Relaxed structures from a DFT study of these cases:
- a full inhibitor layer of hexafluoroacetylacetone (enol) (bound by Hhfac → C5HO2F6* + ½ H2) on bare W(110)
- an inhibitor layer of hexafluoroacetylacetone (enol) (bound by Hhfac → C5HO2F6* + ½ H2) on bare W(110)

They can include metastable forms and reference structures, such as a clean host or a free molecule. Learned potentials proposed many of the starting structures, and made any amorphous part.

A slab (C10F12H2O4W84), relaxed in r2SCAN+rVV10 with the first 42 atoms held:
112
Lattice="12.9382 0 0 -5.9863 11.47 0 0 0 25" pbc="T T F"
W 3.862 0.273 6
W 11.586 0.819 6
W 6.373 1.365 6
W 1.159 1.912 6
W 8.883 2.458 6
W 3.669 3.004 6
W -1.545 3.55 6
W 6.179 4.096 6
W 0.965 4.643 6
W 8.69 5.189 6
W 3.476 5.735 6
W -1.738 6.281 6
W 5.986 6.827 6
W 0.772 7.374 6
W 8.497 7.92 6
W 3.283 8.466 6
W -1.931 9.012 6
W 5.793 9.558 6
W 0.579 10.104 6
W -4.635 10.651 6
W 3.09 11.197 6
W 0 0 8.235
W 7.724 0.546 8.235
W 2.51 1.092 8.235
W 10.235 1.639 8.235
W 5.021 2.185 8.235
W -0.193 2.731 8.235
W 7.531 3.277 8.235
W 2.317 3.823 8.235
W 10.042 4.37 8.235
W 4.828 4.916 8.235
W -0.386 5.462 8.235
W 7.338 6.008 8.235
W 2.124 6.554 8.235
W -3.09 7.101 8.235
W 4.635 7.647 8.235
W -0.579 8.193 8.235
W 7.145 8.739 8.235
W 1.931 9.285 8.235
W -3.283 9.832 8.235
W 4.441 10.378 8.235
W -0.772 10.924 8.235
W 11.571 0.817 10.438
W 0.756 7.385 10.439
W 0.567 10.108 10.44
W 3.851 0.268 10.481
W 6.376 1.371 10.466
W 1.152 1.9 10.502
W 8.882 2.455 10.465
W 3.668 3.007 10.484
W -1.544 3.544 10.472
W 6.184 4.095 10.47
W 0.974 4.633 10.479
W 8.696 5.187 10.482
W 3.479 5.733 10.513
W -1.738 6.26 10.453
W 5.998 6.809 10.466
W 8.517 7.92 10.498
W 3.273 8.448 10.516
W -1.931 9 10.46
W 5.768 9.569 10.453
W -4.631 10.638 10.52
W 3.07 11.183 10.487
W 7.743 0.574 12.628
W 10.237 1.624 12.605
W 5.016 2.171 12.614
W -0.203 2.739 12.627
W 7.528 3.274 12.625
W 10.029 4.36 12.631
W -0.416 5.458 12.619
W -0.583 8.183 12.554
W 7.095 8.683 12.626
W 4.463 10.406 12.629
W -0.709 10.9 12.59
W 2.578 1.082 12.685
W 2.28 3.771 12.71
W 4.823 4.899 12.675
W 7.352 5.953 12.659
W 1.993 6.525 12.677
W -3.089 7.07 12.691
W 4.733 7.629 12.72
W -3.142 9.826 12.746
W 6.895 11.437 12.722
W 1.878 9.263 12.758
O 4.234 9.072 14.231
O 4.266 6.299 14.285
O -3.634 8.46 14.296
O -3.673 11.233 14.282
C 2.9 6.381 14.645
C 7.935 8.543 14.635
C 2.275 7.704 14.729
C 2.886 9.042 14.692
C 7.294 9.853 14.692
C -5.045 11.197 14.667
F 2.616 4.063 15.099
F 7.552 6.225 15.093
H 6.348 9.819 15.226
H 1.355 7.685 15.304
C 2.533 5.349 15.665
C 7.544 7.515 15.656
F 1.18 1.79 15.811
F 3.227 11.101 15.81
C 0.731 0.528 15.927
C 2.763 9.849 15.957
F 1.286 5.473 16.106
F 6.318 7.691 16.131
F 12.364 0.581 16.241
F 1.483 9.923 16.354
F 3.356 5.308 16.708
F 8.397 7.438 16.674
F 3.469 9.292 16.965
F -4.61 11.451 16.977
